Relaxed point defects in SnMg2O4 (Fd-3m)

Each is one defect in a periodic cell, named by the atoms that it adds and removes. Nearby atoms may have rearranged, and its site needn't be the most stable one. Unless it was free, the lattice is the bulk crystal's, which may come from another functional.

One interstitial Sn atom (Mg24O48Sn13, charge +3, atomic moments summing to 0.9 μB), loosely relaxed in r2SCAN:
85
Lattice="-8.5721 -4.286 4.286 -4.286 4.286 8.5721 -4.286 8.5721 -4.286" pbc="T T T"
Mg -4.324 6.366 -2.198
O -6.367 6.495 -2.136
O -6.219 8.312 -0.304
O -10.644 4.254 -0.055
Mg -6.433 6.361 -0.057
O -4.352 6.427 -0.141
O -4.222 2.062 0.029
Mg -2.157 2.17 -0.024
O -6.535 4.353 0.041
Mg -8.606 4.328 0.059
O -8.523 6.396 0.124
Sn -11.814 5.364 1.033
Sn -7.511 1.051 1.056
Sn -6.148 9.563 1.142
Mg -2.161 -0.016 2.04
O -4.239 0.077 2.041
O -2.252 2.059 2.042
Mg -4.333 2.174 2.047
O -6.546 6.401 2.032
O -10.815 2.068 2.098
O -6.402 2.256 2.134
O -12.944 4.152 2.068
O -8.516 4.347 2.102
Mg -6.433 4.334 2.085
Mg -10.721 0.008 2.162
O -8.623 -0.048 2.245
O -4.38 4.263 2.176
Mg -8.624 6.346 2.211
O -10.773 6.389 2.334
O -8.894 8.279 2.445
Mg -10.941 8.358 2.361
Sn -5.311 -1.142 3.139
Sn -9.663 3.205 3.202
Sn -5.451 7.391 3.318
O -4.533 2.414 4.015
Mg -12.703 4.1 4.031
Mg -6.626 2.374 4.092
O -8.627 -2.018 4.215
O -10.639 -0.073 4.221
O -6.401 4.345 4.179
Mg -8.611 0.021 4.279
Mg -4.317 4.365 4.265
O -8.681 6.461 4.28
O -10.783 8.388 4.327
O -8.515 10.587 4.317
O -6.259 0.126 4.425
O -8.531 2.07 4.369
O -10.799 4.318 4.385
O -13.103 6.27 4.435
Mg -10.693 6.35 4.372
Mg -8.622 8.514 4.378
O -6.529 8.648 4.361
Sn -11.792 1.067 5.324
Sn -11.834 9.68 5.349
Sn -4.616 1.059 5.372
Sn -7.522 5.376 5.424
O -6.256 2.016 6.297
O -13.075 4.382 6.324
O -8.554 0.083 6.352
Mg -8.645 2.144 6.409
Mg -10.718 4.268 6.43
O -4.221 4.374 6.359
O -10.793 6.318 6.396
O -8.51 8.616 6.372
O -10.701 2.228 6.483
O -8.639 4.167 6.488
O -6.344 6.524 6.496
Mg -12.698 6.664 6.618
O -12.946 8.626 6.561
O -14.789 6.708 6.697
Sn -9.761 -1.023 7.44
Sn -9.654 7.507 7.513
Sn -5.306 3.29 7.577
O -8.648 2.218 8.446
Mg -10.727 2.158 8.546
O -10.688 4.212 8.459
Mg -8.61 4.292 8.538
O -6.544 4.388 8.593
O -12.928 6.54 8.576
O -10.811 0.091 8.654
O -12.767 2.091 8.675
Mg -14.997 6.455 8.653
O -10.818 2.106 10.615
Mg -10.724 0.082 10.738
Mg -12.869 2.173 10.73

O in place of one Mg atom (Mg23O49Sn12, charge +2), loosely relaxed in r2SCAN:
84
Lattice="-8.5721 -4.286 4.286 -4.286 4.286 8.5721 -4.286 8.5721 -4.286" pbc="T T T"
Mg -4.25 6.553 -2.154
O -6.314 6.556 -2.056
O -10.678 4.203 -0.059
O -4.354 6.464 -0.119
O -6.339 8.532 -0.083
Mg -2.142 2.16 -0.018
Mg -8.617 4.28 0.037
O -8.503 6.343 0.015
Mg -6.418 6.467 0.021
O -4.217 2.08 0.054
O -6.532 4.384 0.057
Sn -7.495 9.665 1.047
Sn -7.518 1.03 1.073
Sn -11.78 5.401 1.062
O -4.207 0.052 2.061
Mg -2.132 0.065 2.144
O -10.8 2.034 2.053
Mg -4.286 2.147 2.149
O -2.215 2.114 2.054
O -8.523 4.36 2.093
O -6.501 6.35 2.06
Mg -8.544 6.486 2.147
O -8.671 8.49 2.059
O -8.626 -0.097 2.225
O -6.365 2.211 2.162
O -4.375 4.216 2.19
O -12.919 4.281 2.216
Mg -6.443 4.29 2.156
O -10.636 6.531 2.22
Sn -5.375 -1.041 3.22
Sn -9.643 3.161 3.197
Sn -5.342 7.469 3.198
O -10.696 -0.062 4.148
O -8.646 -2.066 4.202
O -4.36 2.219 4.193
O -6.354 4.195 4.218
Mg -10.707 6.295 4.246
O -8.685 6.325 4.194
Mg -8.592 -0.005 4.286
O -6.53 0.087 4.319
O -8.497 2.055 4.349
Mg -6.428 2.141 4.261
Mg -12.865 4.282 4.286
O -10.792 4.283 4.339
Mg -4.278 4.279 4.266
O -12.743 6.39 4.346
O -6.362 8.643 4.369
O -8.489 10.818 4.393
O -10.49 8.488 4.536
O -9.087 8.584 4.787
Sn -11.799 1.057 5.342
Sn -7.48 5.302 5.386
Sn -11.917 9.798 5.555
O -8.776 8.636 6.213
Mg -6.372 0 6.331
O -12.784 4.317 6.331
O -4.231 4.363 6.342
O -10.809 6.289 6.314
O -8.445 0.049 6.393
O -6.493 2.042 6.382
Mg -8.565 2.113 6.417
Mg -10.723 4.211 6.411
Mg -12.886 6.381 6.41
O -10.635 2.16 6.493
O -8.641 4.181 6.51
O -14.93 6.497 6.491
O -6.389 6.512 6.484
O -12.932 8.462 6.524
Sn -9.637 -1.067 7.503
Sn -5.399 3.26 7.468
Sn -9.834 7.346 7.612
O -8.634 2.194 8.494
O -10.643 4.218 8.486
Mg -15.011 6.362 8.536
O -12.89 6.503 8.492
O -10.773 0.057 8.65
O -12.777 2.052 8.635
Mg -10.733 2.127 8.562
Mg -8.577 4.282 8.566
O -6.52 4.377 8.635
O -10.746 2.061 10.639
Mg -14.936 4.271 10.645
Mg -10.743 -0.017 10.719
Mg -12.848 2.135 10.702

O in place of one Mg atom (Mg23O49Sn12, charge -2), loosely relaxed in r2SCAN:
84
Lattice="-8.5721 -4.286 4.286 -4.286 4.286 8.5721 -4.286 8.5721 -4.286" pbc="T T T"
Mg -4.274 6.366 -2.198
O -6.345 6.529 -2.051
Mg -6.385 8.609 -2.13
O -10.617 4.22 -0.063
O -4.348 6.512 -0.064
O -6.313 8.502 -0.086
Mg -2.129 2.15 0.009
Mg -8.569 4.264 0.022
O -8.469 6.321 0.012
Mg -6.396 6.426 0.017
O -4.216 2.073 0.086
O -6.498 4.34 0.06
Sn -7.455 9.662 1.029
Sn -7.53 1.079 1.07
Sn -11.775 5.327 1.074
O -8.656 8.442 1.91
O -8.472 4.33 2.037
O -4.198 0.053 2.109
O -10.739 2.075 2.077
O -2.161 2.102 2.103
Mg -4.256 2.155 2.135
Mg -6.406 4.273 2.131
O -6.462 6.338 2.062
O -8.605 -0.093 2.227
O -6.349 2.191 2.202
O -12.91 4.217 2.23
O -4.324 4.221 2.183
O -10.647 6.486 2.205
Mg -8.529 6.465 2.193
Mg -10.623 8.595 2.198
Sn -9.614 3.232 3.201
Sn -5.328 7.475 3.206
Sn -5.361 -1.033 3.294
O -11.479 8.775 4.021
O -8.617 -2.105 4.207
O -10.594 -0.089 4.205
O -4.318 2.228 4.179
O -6.286 4.185 4.204
O -8.618 6.173 4.16
Mg -8.568 0.005 4.263
O -8.475 2.105 4.347
Mg -6.399 2.149 4.285
Mg -12.835 4.264 4.281
Mg -4.236 4.275 4.266
Mg -10.609 6.338 4.31
O -6.532 0.102 4.364
O -10.792 4.294 4.363
O -12.752 6.312 4.363
O -10.123 8.241 4.393
O -6.296 8.655 4.387
O -8.442 10.848 4.39
Sn -11.762 1.051 5.295
Sn -7.434 5.281 5.382
Sn -12.022 9.867 5.549
O -8.562 0.09 6.249
O -6.478 2.11 6.347
O -12.769 4.329 6.345
O -4.2 4.358 6.341
Mg -8.561 2.131 6.44
Mg -10.707 4.251 6.429
O -10.781 6.295 6.399
Mg -12.834 6.406 6.425
Mg -6.444 8.536 6.378
O -10.656 2.188 6.483
O -8.625 4.191 6.526
O -14.904 6.496 6.48
O -6.323 6.453 6.51
Mg -15.007 8.556 6.457
O -12.953 8.482 6.557
O -8.397 8.684 6.627
Sn -9.533 -1.046 7.516
Sn -5.352 3.238 7.51
Sn -9.644 7.49 7.474
O -8.748 2.335 8.522
O -10.684 4.229 8.505
O -12.92 6.509 8.489
O -12.761 2.043 8.64
Mg -10.743 2.16 8.564
Mg -8.601 4.337 8.578
Mg -15.032 6.367 8.553
O -10.716 0.069 8.656
O -6.515 4.366 8.657
Mg -12.834 2.131 10.714
O -10.726 2.083 10.673

O in place of one Mg atom (Mg23O49Sn12, charge -4), loosely relaxed in r2SCAN:
84
Lattice="-8.5721 -4.286 4.286 -4.286 4.286 8.5721 -4.286 8.5721 -4.286" pbc="T T T"
Mg -4.353 6.412 -2.243
Mg -6.399 8.586 -2.075
O -6.403 6.516 -1.97
O -10.377 4.342 -0.151
Mg -2.089 2.106 0.033
Mg -8.449 4.311 -0.042
Mg -6.4 6.405 0.031
O -4.333 6.437 -0.013
O -6.379 8.435 -0.002
O -4.19 2.055 0.095
O -6.431 4.327 0.114
O -8.429 6.349 0.106
Sn -11.847 5.055 0.972
Sn -7.479 1.042 1.095
Sn -7.468 9.646 1.089
O -8.43 4.324 2.049
O -8.706 8.466 2.009
O -4.205 0.063 2.121
O -10.746 2.084 2.079
O -2.105 2.124 2.135
O -10.72 6.285 2.141
O -6.481 6.343 2.117
O -8.62 -0.123 2.197
Mg -4.192 2.138 2.164
O -6.31 2.194 2.193
O -4.303 4.201 2.214
Mg -6.381 4.281 2.152
Mg -8.614 6.449 2.167
Mg -10.674 8.715 2.293
O -12.961 4.244 2.403
Sn -9.633 3.267 3.184
Sn -5.316 -1.122 3.272
Sn -5.342 7.465 3.266
O -11.648 8.095 3.968
O -8.611 -2.178 4.186
O -10.625 -0.12 4.155
Mg -8.539 -0.061 4.238
Mg -6.402 2.13 4.239
O -4.31 2.203 4.196
O -6.308 4.223 4.178
Mg -10.788 6.31 4.226
O -8.743 6.269 4.175
O -9.962 9.907 4.168
O -6.5 0.064 4.308
O -8.499 2.089 4.269
Mg -4.209 4.241 4.304
Mg -12.88 4.173 4.372
O -10.802 4.263 4.41
O -6.317 8.717 4.381
O -12.971 6.101 4.501
O -8.148 11.63 4.553
Sn -11.636 9.653 5.239
Sn -11.707 1.013 5.345
Sn -7.499 5.312 5.324
O -8.637 0.151 6.17
O -6.555 2.204 6.19
O -4.222 4.287 6.34
Mg -8.572 2.156 6.377
O -12.742 4.299 6.438
O -10.756 6.339 6.366
Mg -12.828 6.428 6.446
Mg -6.479 8.547 6.367
Mg -14.916 8.571 6.421
O -10.64 2.205 6.501
O -8.644 4.221 6.513
Mg -10.698 4.268 6.456
O -14.923 6.497 6.543
O -6.362 6.465 6.462
O -12.792 8.53 6.479
O -8.479 8.681 6.495
Sn -9.61 7.48 7.504
Sn -9.348 -1.062 7.569
Sn -5.385 3.11 7.562
O -8.631 2.236 8.487
O -10.62 4.205 8.521
O -12.838 6.509 8.512
O -10.678 0.029 8.639
O -12.73 2.026 8.649
Mg -10.65 2.1 8.578
Mg -8.535 4.262 8.603
Mg -14.929 6.475 8.581
O -6.508 4.365 8.665
O -10.748 2.082 10.641
Mg -12.844 2.057 10.717

O in place of one Mg atom (Mg23O49Sn12, charge +1, atomic moments summing to 0.9 μB), loosely relaxed in r2SCAN:
84
Lattice="-8.5721 -4.286 4.286 -4.286 4.286 8.5721 -4.286 8.5721 -4.286" pbc="T T T"
Mg -4.258 6.552 -2.168
O -6.322 6.567 -2.056
O -10.658 4.214 -0.065
O -4.359 6.462 -0.123
O -6.341 8.537 -0.082
Mg -2.143 2.159 -0.022
Mg -8.612 4.281 0.031
O -8.493 6.34 0.016
Mg -6.421 6.47 0.019
O -4.221 2.081 0.053
O -6.522 4.382 0.051
Sn -7.527 1.035 1.067
Sn -11.778 5.383 1.057
Sn -7.507 9.653 1.063
O -4.212 0.057 2.063
Mg -2.133 0.066 2.147
O -10.799 2.044 2.062
Mg -4.288 2.147 2.15
O -2.216 2.118 2.051
O -8.517 4.347 2.073
O -6.493 6.347 2.06
O -8.677 8.475 2.06
O -8.622 -0.094 2.233
O -6.366 2.207 2.163
O -4.373 4.214 2.188
O -12.923 4.287 2.226
Mg -6.445 4.29 2.155
O -10.644 6.519 2.219
Mg -8.543 6.478 2.16
Sn -5.366 -1.046 3.229
Sn -9.637 3.179 3.196
Sn -5.357 7.48 3.211
O -10.697 -0.06 4.15
O -8.646 -2.07 4.204
O -4.356 2.218 4.195
O -6.348 4.188 4.219
O -8.689 6.276 4.187
Mg -8.589 -0.005 4.287
O -6.534 0.084 4.32
O -8.5 2.058 4.35
Mg -6.425 2.139 4.264
Mg -12.868 4.281 4.288
O -10.807 4.274 4.341
Mg -4.278 4.28 4.267
Mg -10.693 6.293 4.253
O -12.74 6.389 4.349
O -6.358 8.659 4.377
O -8.48 10.864 4.396
O -10.513 8.48 4.526
O -9.095 8.583 4.793
Sn -11.804 1.065 5.344
Sn -7.481 5.298 5.38
Sn -11.893 9.787 5.536
O -8.784 8.648 6.228
Mg -6.363 -0.005 6.341
O -12.785 4.312 6.332
O -4.229 4.371 6.338
O -10.81 6.28 6.319
O -8.447 0.048 6.396
O -6.494 2.045 6.382
Mg -8.561 2.114 6.418
Mg -10.727 4.21 6.411
Mg -12.884 6.379 6.412
O -10.632 2.157 6.494
O -8.642 4.178 6.515
O -14.929 6.501 6.484
O -6.391 6.51 6.484
O -12.923 8.466 6.514
Sn -9.638 -1.075 7.509
Sn -5.395 3.264 7.467
Sn -9.822 7.354 7.59
O -8.635 2.194 8.497
O -10.646 4.216 8.489
Mg -15.021 6.369 8.535
O -12.886 6.508 8.484
O -10.77 0.06 8.649
O -12.777 2.054 8.632
Mg -10.733 2.128 8.564
Mg -8.579 4.282 8.567
O -6.525 4.38 8.634
O -10.746 2.067 10.641
Mg -14.938 4.276 10.635
Mg -10.739 -0.016 10.721
Mg -12.85 2.137 10.7

O in place of one Mg atom (Mg23O49Sn12, charge -1, atomic moments summing to 0.9 μB), loosely relaxed in r2SCAN:
84
Lattice="-8.5721 -4.286 4.286 -4.286 4.286 8.5721 -4.286 8.5721 -4.286" pbc="T T T"
Mg -4.263 6.386 -2.179
Mg -6.397 8.603 -2.14
O -6.354 6.537 -2.049
O -10.625 4.223 -0.075
O -4.365 6.527 -0.064
O -6.334 8.527 -0.082
Mg -2.137 2.14 -0.008
Mg -8.58 4.264 0.015
O -8.488 6.334 0.012
Mg -6.409 6.439 0.017
O -4.224 2.061 0.077
O -6.518 4.354 0.051
Sn -7.541 1.067 1.055
Sn -11.769 5.327 1.078
Sn -7.497 9.645 1.058
O -8.487 4.338 2.033
O -8.688 8.458 1.998
O -4.209 0.039 2.076
O -10.745 2.076 2.073
Mg -4.28 2.143 2.124
O -2.19 2.085 2.074
Mg -6.422 4.282 2.122
O -6.472 6.351 2.058
O -8.606 -0.098 2.231
O -6.363 2.195 2.184
O -12.916 4.231 2.235
O -4.341 4.213 2.17
O -10.645 6.507 2.226
Mg -8.527 6.467 2.184
Sn -9.612 3.224 3.197
Sn -5.336 7.49 3.204
Sn -5.372 -1.047 3.253
O -10.965 8.836 4.099
O -8.613 -2.097 4.218
O -10.582 -0.093 4.24
O -4.335 2.215 4.177
O -6.311 4.193 4.195
O -8.651 6.174 4.151
Mg -8.571 -0.001 4.278
O -6.535 0.1 4.318
O -8.482 2.087 4.348
Mg -6.414 2.16 4.259
Mg -12.851 4.277 4.284
Mg -4.261 4.274 4.256
Mg -10.618 6.277 4.282
O -12.713 6.383 4.348
O -10.805 4.278 4.355
O -6.303 8.651 4.385
O -8.475 10.813 4.392
O -9.986 8.32 4.911
Sn -11.786 1.057 5.286
Sn -7.455 5.301 5.369
Sn -12.018 9.878 5.55
Mg -6.371 0.018 6.333
O -6.49 2.101 6.333
O -12.771 4.342 6.337
O -4.213 4.354 6.333
O -8.467 0.075 6.358
Mg -8.569 2.143 6.409
Mg -10.713 4.244 6.422
O -10.771 6.311 6.369
Mg -12.845 6.399 6.424
Mg -15.025 8.546 6.44
Mg -6.426 8.542 6.379
O -10.65 2.174 6.472
O -8.633 4.191 6.511
O -14.916 6.494 6.471
O -6.331 6.455 6.506
O -12.946 8.477 6.508
O -8.376 8.689 6.68
Sn -9.597 -1.074 7.494
Sn -5.35 3.224 7.505
Sn -9.653 7.497 7.494
Mg -10.751 2.144 8.541
O -8.715 2.277 8.478
O -10.677 4.216 8.496
Mg -15.049 6.358 8.548
O -12.919 6.51 8.475
O -10.744 0.059 8.637
O -12.769 2.041 8.626
Mg -8.599 4.324 8.557
O -6.522 4.355 8.642
O -10.733 2.065 10.638
Mg -12.841 2.129 10.705

O in place of one Mg atom (Mg23O49Sn12, charge -3, atomic moments summing to 0.9 μB), loosely relaxed in r2SCAN:
84
Lattice="-8.5721 -4.286 4.286 -4.286 4.286 8.5721 -4.286 8.5721 -4.286" pbc="T T T"
Mg -4.321 6.405 -2.178
Mg -6.398 8.587 -2.082
O -6.397 6.53 -1.949
O -10.457 4.285 -0.116
Mg -2.103 2.107 0.02
Mg -8.484 4.3 -0.015
Mg -6.406 6.419 0.048
O -4.333 6.465 -0.013
O -6.353 8.47 -0.007
O -4.189 2.048 0.101
O -6.451 4.334 0.113
O -8.452 6.342 0.099
Sn -11.836 5.135 0.999
Sn -7.486 1.041 1.087
Sn -7.482 9.649 1.086
O -8.72 8.47 2.004
O -4.199 0.06 2.115
O -10.751 2.074 2.087
O -2.109 2.113 2.128
O -8.453 4.334 2.057
O -6.479 6.347 2.113
O -10.717 6.372 2.138
O -8.625 -0.122 2.19
Mg -4.208 2.137 2.161
O -6.322 2.193 2.192
O -4.313 4.202 2.205
Mg -6.395 4.279 2.154
Mg -8.589 6.462 2.177
O -12.94 4.239 2.362
Sn -9.631 3.248 3.192
Sn -5.326 7.475 3.247
Sn -5.321 -1.116 3.255
O -11.477 8.202 4.004
O -8.62 -2.167 4.184
O -10.625 -0.116 4.172
Mg -8.563 -0.044 4.222
Mg -6.408 2.127 4.242
O -4.32 2.207 4.195
O -6.318 4.211 4.193
O -8.721 6.293 4.175
O -6.516 0.055 4.286
O -8.496 2.077 4.288
Mg -4.222 4.247 4.287
Mg -10.735 6.354 4.254
O -9.91 9.912 4.262
Mg -12.86 4.211 4.357
O -10.788 4.288 4.393
O -6.323 8.692 4.376
O -12.867 6.178 4.453
O -8.212 11.442 4.515
Sn -11.721 1.023 5.342
Sn -7.499 5.323 5.329
Sn -11.682 9.681 5.318
O -8.587 0.108 6.187
O -6.539 2.124 6.221
O -4.219 4.295 6.331
Mg -6.438 0.004 6.42
Mg -8.562 2.137 6.39
O -12.737 4.319 6.414
Mg -10.687 4.268 6.447
O -10.748 6.342 6.377
Mg -12.818 6.431 6.444
Mg -6.483 8.537 6.366
Mg -14.94 8.557 6.426
O -10.627 2.194 6.495
O -8.625 4.203 6.511
O -14.907 6.489 6.521
O -6.357 6.461 6.472
O -12.833 8.529 6.503
O -8.479 8.68 6.525
Sn -5.401 3.137 7.506
Sn -9.615 7.481 7.525
Sn -9.398 -1.058 7.554
O -8.625 2.235 8.5
O -10.623 4.201 8.518
O -12.853 6.507 8.509
O -10.684 0.033 8.636
O -12.731 2.026 8.637
Mg -10.658 2.107 8.576
Mg -8.541 4.268 8.595
Mg -14.939 6.422 8.576
O -6.502 4.352 8.658
O -10.75 2.065 10.645
Mg -12.845 2.072 10.706

O in place of one Sn atom (Mg24O49Sn11, charge +2), loosely relaxed in r2SCAN:
84
Lattice="-8.5721 -4.286 4.286 -4.286 4.286 8.5721 -4.286 8.5721 -4.286" pbc="T T T"
Mg -4.296 6.184 -2.134
O -6.319 6.5 -2.088
O -4.332 6.536 -0.12
O -6.336 8.504 -0.078
O -10.758 4.204 -0.049
Mg -8.523 4.278 0.041
Mg -6.414 6.418 -0.009
O -4.224 2.037 0.138
Mg -2.187 2.125 0.07
O -6.484 4.362 0.08
O -8.489 6.355 0.083
O -11.927 4.208 0.594
Sn -7.516 1.061 1.126
Sn -7.535 9.622 1.077
O -12.231 6 1.219
O -11.008 6.464 1.493
O -4.343 0.037 2.148
O -10.825 2.025 2.087
O -2.205 2.008 2.119
O -8.543 4.388 2.072
Mg -8.442 6.412 2.134
O -6.445 6.365 2.056
Mg -2.387 -0.041 2.201
Mg -4.327 2.135 2.187
O -6.392 2.248 2.224
O -4.35 4.223 2.21
Mg -6.422 4.29 2.157
O -8.704 8.436 2.182
O -8.649 -0.104 2.26
Sn -9.713 3.252 3.181
Sn -5.471 -1.106 3.33
Sn -5.339 7.45 3.267
O -4.361 2.218 4.241
O -6.361 4.274 4.217
O -8.711 6.432 4.179
O -10.705 8.443 4.197
O -10.655 -0.088 4.254
Mg -8.596 0.148 4.311
Mg -6.449 2.223 4.307
Mg -4.279 4.278 4.296
O -10.871 4.386 4.31
O -12.794 6.322 4.35
Mg -8.611 8.481 4.28
O -8.554 -1.957 4.358
O -6.535 0.188 4.366
O -8.549 2.174 4.365
Mg -10.752 6.416 4.437
O -6.535 8.529 4.394
O -8.532 10.533 4.38
Mg -12.894 4.274 4.495
Sn -11.789 1.089 5.366
Sn -7.516 5.359 5.383
Sn -11.806 9.625 5.375
O -8.521 0.118 6.382
Mg -6.469 0.157 6.421
O -6.496 2.175 6.41
O -4.207 4.346 6.377
O -10.832 6.343 6.43
O -8.517 8.493 6.373
O -10.67 2.237 6.511
Mg -8.589 2.2 6.458
Mg -10.731 4.283 6.485
O -8.673 4.264 6.54
O -12.804 4.361 6.455
Mg -12.891 6.429 6.49
O -14.968 6.455 6.54
O -12.953 8.501 6.55
Mg -6.427 8.497 6.471
O -6.335 6.437 6.569
Sn -9.63 -1.089 7.488
Sn -5.308 3.259 7.591
Sn -9.662 7.432 7.575
O -8.643 2.215 8.538
O -10.677 4.215 8.545
O -10.767 0.048 8.633
Mg -10.707 2.135 8.6
Mg -8.61 4.273 8.625
Mg -15.008 6.258 8.596
O -12.975 6.494 8.568
O -12.764 2.045 8.672
O -6.472 4.35 8.756
Mg -10.737 -0.022 10.658
O -10.802 2.04 10.686
Mg -12.837 2.109 10.7

O in place of one Sn atom (Mg24O49Sn11, charge -2, atomic moments summing to 1.8 μB), loosely relaxed in r2SCAN:
84
Lattice="-8.5721 -4.286 4.286 -4.286 4.286 8.5721 -4.286 8.5721 -4.286" pbc="T T T"
Mg -4.278 6.37 -2.145
O -6.332 6.529 -2.077
O -10.543 4.1 -0.204
O -4.367 6.514 -0.065
O -6.334 8.515 -0.1
Mg -2.079 2.139 0.004
Mg -8.607 4.307 -0.004
Mg -6.433 6.446 -0.009
O -4.212 2.066 0.077
O -6.487 4.369 0.051
O -8.472 6.381 0.053
Sn -7.497 9.657 1.022
Sn -7.485 1.084 1.065
O -11.642 4.635 1.776
O -4.271 0.027 2.12
Mg -2.188 0.011 2.133
O -10.802 2.013 2.071
Mg -4.3 2.133 2.143
O -2.244 2.055 2.091
Mg -6.437 4.302 2.129
O -8.481 4.365 2.062
Mg -8.618 6.433 2.12
O -6.497 6.381 2.065
O -8.641 -0.045 2.159
O -6.35 2.238 2.19
O -4.367 4.231 2.199
O -8.616 8.539 2.187
O -12.881 4.171 2.262
O -10.552 6.646 2.315
Sn -9.741 3.29 3.129
Sn -5.364 7.499 3.235
Sn -5.457 -1.123 3.278
O -8.747 -1.949 4.119
O -10.704 -0.04 4.214
O -4.367 2.223 4.192
O -6.352 4.232 4.19
Mg -10.723 6.439 4.248
O -8.626 6.507 4.218
O -10.641 8.552 4.233
Mg -8.587 -0.027 4.272
O -6.51 0.148 4.34
O -8.56 2.144 4.297
Mg -6.459 2.18 4.273
Mg -12.852 4.296 4.345
Mg -4.267 4.284 4.264
Mg -8.578 8.573 4.261
O -6.507 8.646 4.349
O -10.796 4.353 4.41
O -12.793 6.354 4.36
O -8.513 10.636 4.364
Sn -7.51 5.341 5.338
Sn -11.78 9.694 5.349
Sn -11.792 1.099 5.366
O -4.215 4.339 6.301
Mg -6.447 0.016 6.411
O -8.517 0.15 6.352
O -6.48 2.141 6.369
Mg -8.573 2.184 6.395
Mg -10.713 4.301 6.442
O -12.795 4.355 6.385
O -10.78 6.367 6.354
Mg -12.857 6.454 6.423
Mg -6.418 8.546 6.43
O -8.513 8.62 6.355
O -10.659 2.236 6.508
O -8.648 4.235 6.508
O -14.917 6.47 6.454
O -6.391 6.487 6.462
O -12.893 8.523 6.469
Sn -9.581 -1.107 7.42
Sn -5.309 3.275 7.534
Sn -9.638 7.488 7.507
O -8.643 2.233 8.486
O -10.638 4.225 8.495
O -12.891 6.492 8.476
O -10.745 0.036 8.583
O -12.784 2.07 8.639
Mg -10.706 2.131 8.561
Mg -8.583 4.283 8.591
Mg -15.006 6.453 8.565
O -6.525 4.336 8.662
O -10.777 2.069 10.59
Mg -10.719 0 10.71
Mg -12.847 2.129 10.784

O in place of one Sn atom (Mg24O49Sn11, charge -4), loosely relaxed in r2SCAN:
84
Lattice="-8.5721 -4.286 4.286 -4.286 4.286 8.5721 -4.286 8.5721 -4.286" pbc="T T T"
Mg -4.303 6.447 -2.174
Mg -2.149 4.295 -2.146
O -6.409 6.416 -2.108
Mg -6.397 8.538 -2.137
O -10.505 4.082 -0.216
Mg -6.412 6.426 -0.051
Mg -2.068 2.137 0.01
Mg -8.623 4.292 -0.028
O -8.436 6.37 0.037
O -4.392 6.439 -0.027
O -6.415 8.482 -0.037
O -4.223 2.062 0.079
O -6.481 4.342 0.052
Sn -7.542 9.655 1.039
Sn -7.488 1.096 1.084
O -10.812 2.035 2.034
O -8.389 4.383 2.029
O -8.658 -0.051 2.134
O -4.278 0.01 2.131
O -2.278 2.056 2.088
Mg -6.401 4.286 2.12
Mg -8.455 6.435 2.103
O -6.439 6.367 2.073
Mg -4.297 2.107 2.158
O -6.328 2.23 2.194
O -4.348 4.206 2.222
O -10.362 6.662 2.164
O -8.645 8.514 2.195
O -11.1 5.352 2.305
O -13.097 4.016 2.355
Sn -9.925 3.542 2.956
Sn -5.343 7.51 3.247
Sn -5.455 -1.148 3.305
O -8.758 -1.899 4.107
O -10.724 -0.046 4.209
Mg -8.622 0.019 4.236
O -8.622 2.23 4.229
O -4.402 2.226 4.206
O -6.336 4.245 4.196
Mg -12.868 4.277 4.229
Mg -10.747 6.349 4.185
O -8.639 6.457 4.199
O -10.663 8.473 4.166
O -6.518 0.163 4.327
Mg -6.523 2.208 4.254
Mg -4.262 4.274 4.276
Mg -8.602 8.541 4.258
O -6.526 8.635 4.338
O -8.538 10.575 4.31
O -12.797 6.375 4.37
O -10.821 4.27 4.564
Sn -7.527 5.311 5.345
Sn -11.805 9.617 5.287
Sn -11.783 1.091 5.384
O -8.512 0.138 6.344
Mg -8.607 2.199 6.34
O -4.221 4.346 6.305
O -10.769 6.364 6.347
O -8.521 8.623 6.327
Mg -6.446 0.049 6.391
O -6.488 2.163 6.372
O -12.802 4.355 6.381
O -14.935 6.445 6.445
Mg -12.869 6.435 6.412
O -6.416 6.493 6.447
O -12.894 8.476 6.431
O -8.655 4.235 6.544
Mg -10.732 4.287 6.493
Mg -14.993 8.552 6.474
O -10.664 2.201 6.561
Sn -9.587 -1.137 7.399
Sn -9.63 7.491 7.493
Sn -5.299 3.299 7.566
O -8.65 2.212 8.46
O -10.642 4.209 8.525
O -12.87 6.459 8.456
O -10.741 0.009 8.591
O -12.777 2.065 8.65
Mg -10.698 2.105 8.581
Mg -8.583 4.264 8.614
O -6.558 4.348 8.644
Mg -15.022 6.492 8.553
O -10.771 2.064 10.595
Mg -12.848 2.133 10.8
